Sc2Pt3Zn (P-3m1)

This crystal was derived from Sc2Ir3Zn (P-3m1; itself a constructed crystal) by replacing Ir by Pt.

r2SCAN: meta-GGA DFT, gave the structure
HSE06: hybrid DFT, relaxed for itself

Computing times, on virtual CPUs of a shared AMD EPYC server
Method | k-points | One run
r2SCAN | 9×9×7 | 37 s on 1 CPU
r2SCAN+SOC | 9×9×7 | 71 s on 1 CPU
HSE06 | 7×7×6 | 36 s on 4 CPUs
HISS+SOC | 7×7×6 | 1.7 min on 12 CPUs
One run is the wall time to compute the 6-atom cell from scratch, at fixed geometry with those k-points, plus any analysis of its bands, orbitals and charges, which differs between methods.

A machine-learned potential finds that this structure, once disturbed, distorts and gains at least 27 meV per atom. The plasma energy is the unscreened one, from the bands' slopes on the Fermi surface, which was sampled on a fine grid of its own, and not on the k-mesh. It is not the plasmon's energy, which is shifted by transitions between bands. Among metals that have been measured, Drude fits to optical data mostly come within 10% of such values for simple and noble metals. They are up to about 40% lower for transition metals and their compounds, and lower still for strongly correlated ones. The mean over directions is a root mean square. Spin-orbit coupling can matter with Pt: in tests on metals with 5d elements, it lowered the plasma energy by 5% typically and 17% at most. The product ρλ of resistivity and mean free path follows from the Fermi surface alone, which was sampled on a fine grid of its own, and not on the k-mesh. It assumes one mean free path λ for all electrons, and gives neither ρ nor λ by itself. The smaller it is, the less resistivity a thin film's or wire's surfaces add. As a guide to real films it is rough: among metals that have been measured, fits to resistivity against thickness match it for some, and are larger for most, at times tenfold. The mean over directions is a harmonic one. Spin-orbit coupling can matter with Pt: in tests on W and Pt, it raised ρλ by 10 to 25%. HSE06 tends to make a metal's bands too wide and its moments too large, so a GGA is often nearer to measurement.

The crystal is trigonal (P-3m1). Its primitive cell in extended XYZ format, in Å:
6
Lattice="4.5531 0 0 -2.2765 3.9431 0 0 0 5.5229" pbc="T T T"
Sc 0 2.629 1.043
Sc 2.277 1.314 4.48
Zn 0 0 2.761
Pt 0 0 0
Pt 0 2.629 3.791
Pt 2.277 1.314 1.732

Method | Formation energy (eV/atom) | Volume per atom (Å³) | Drude plasma energy (mean over directions), in eV | Resistivity times mean free path, ρλ (mean over directions), in 10⁻¹⁶ Ω m²
r2SCAN | −1.101 | 16.53 | 6.22 | 9.6
HSE06 | −1.173 | 16.62 | n/a | n/a

It has no band gap in r2SCAN, and the states at the Fermi level are mainly Sc d and Pt d. It has none in HSE06 or HISS+SOC either.

At 0 K, PBEsol in a DFT program finds almost no stiffness against one strain.